Relaxed surfaces of AuGa2 (Fm-3m)

Miller indices refer to the conventional cell with roughly a = 6.1 Å. A slab's termination, or an adsorbate's site, needn't be the most stable one. Unless it was free, the lattice is the bulk crystal's, which may come from another functional.

A (111) slab (4 Au and 8 Ga atoms), relaxed in r2SCAN:
12
Lattice="4.3126 0 0 -2.1563 3.7349 0 0 0 26.5444" pbc="T T F"
Ga 2.156 1.245 7.165
Au 0 0 7.955
Ga 0 2.49 8.826
Ga 0 0 10.598
Au 0 2.49 11.502
Ga 2.156 1.245 12.38
Ga 0 2.49 14.164
Au 2.156 1.245 15.042
Ga 0 0 15.946
Ga 2.156 1.245 17.719
Au 0 0 18.589
Ga 0 2.49 19.38

A (331) slab (10 Au and 20 Ga atoms), relaxed in r2SCAN:
30
Lattice="4.3126 0 0 2.1563 9.3992 0 0 0 27.5125" pbc="T T F"
Ga 2.146 1.34 7.446
Au 2.145 9.277 7.723
Ga 4.304 7.765 7.863
Ga 4.304 5.153 8.299
Au 2.149 3.703 8.669
Ga 4.304 2.218 9.063
Ga 2.151 8.292 10.087
Au 4.309 6.861 10.483
Ga 2.153 5.408 10.649
Ga 2.154 2.593 11.189
Au 4.313 1.149 11.51
Ga 4.315 9.068 11.934
Ga 4.31 5.819 12.84
Au 2.157 4.356 13.172
Ga 4.317 2.893 13.504
Ga 4.308 0.075 14.008
Au 4.312 8.011 14.341
Ga 2.159 6.548 14.673
Ga 2.154 3.299 15.579
Au 4.312 1.819 16.002
Ga 2.159 0.375 16.323
Ga 4.316 6.959 16.864
Au 2.16 5.506 17.029
Ga 4.318 4.075 17.425
Ga 4.321 0.75 18.449
Au 4.32 8.665 18.844
Ga 2.165 7.214 19.213
Ga 2.165 4.602 19.649
Au 4.324 3.09 19.789
Ga 2.167 1.628 20.066

A (110) slab (14 Au and 28 Ga atoms), relaxed in r2SCAN:
42
Lattice="4.3126 0 0 0 12.198 0 0 0 29.3142" pbc="T T F"
Ga 2.156 1.464 7.382
Ga 2.156 10.7 7.391
Au 0 12.17 7.437
Ga 0 7.376 9.149
Au 2.156 3.303 9.248
Ga 0 4.763 9.18
Au 2.156 8.828 9.231
Ga 0 1.78 9.324
Ga 0 10.346 9.314
Ga 2.156 1.506 11.323
Ga 2.156 10.609 11.338
Au 0 12.143 11.308
Ga 2.156 4.632 11.455
Ga 2.156 7.566 11.492
Au 0 6.101 11.617
Ga 0 1.452 13.504
Au 2.156 2.944 13.527
Ga 0 4.44 13.613
Au 2.156 9.23 13.599
Ga 0 10.746 13.595
Ga 0 7.707 13.651
Ga 2.156 4.502 15.72
Au 0 6.017 15.716
Ga 2.156 7.54 15.663
Ga 2.156 10.807 15.701
Au 0 0.106 15.787
Ga 2.156 1.597 15.81
Au 2.156 9.146 17.698
Ga 0 7.681 17.823
Ga 0 10.616 17.859
Ga 0 1.544 17.992
Au 2.156 3.105 18.007
Ga 0 4.638 17.976
Ga 2.156 1.27 19.99
Ga 2.156 4.902 20
Au 0 6.42 20.084
Ga 2.156 10.484 20.134
Au 0 11.945 20.067
Ga 2.156 7.871 20.165
Ga 0 1.585 21.932
Au 2.156 3.077 21.877
Ga 0 4.547 21.923

A (100) slab (10 Au and 20 Ga atoms), relaxed in r2SCAN:
30
Lattice="6.099 0 0 0 6.099 0 0 0 29.4675" pbc="T T F"
Au 0 0 7.823
Ga 1.694 1.737 8.563
Ga 4.405 1.737 8.563
Ga 1.694 4.362 8.563
Ga 4.405 4.362 8.563
Au 3.049 0 10.114
Au 0 3.049 10.252
Ga 1.554 1.51 11.661
Ga 4.545 1.51 11.661
Ga 1.554 4.589 11.661
Ga 4.545 4.589 11.661
Au 0 0 13.209
Au 3.049 3.049 13.217
Ga 1.528 1.525 14.734
Ga 4.571 1.525 14.734
Ga 1.528 4.574 14.734
Ga 4.571 4.574 14.734
Au 3.049 0 16.25
Au 0 3.049 16.258
Ga 1.554 1.539 17.807
Ga 4.545 1.539 17.807
Ga 1.554 4.56 17.807
Ga 4.545 4.56 17.807
Au 0 0 19.215
Au 3.049 3.049 19.354
Ga 1.694 1.313 20.905
Ga 4.405 1.313 20.905
Ga 1.694 4.786 20.905
Ga 4.405 4.786 20.905
Au 0 3.049 21.645
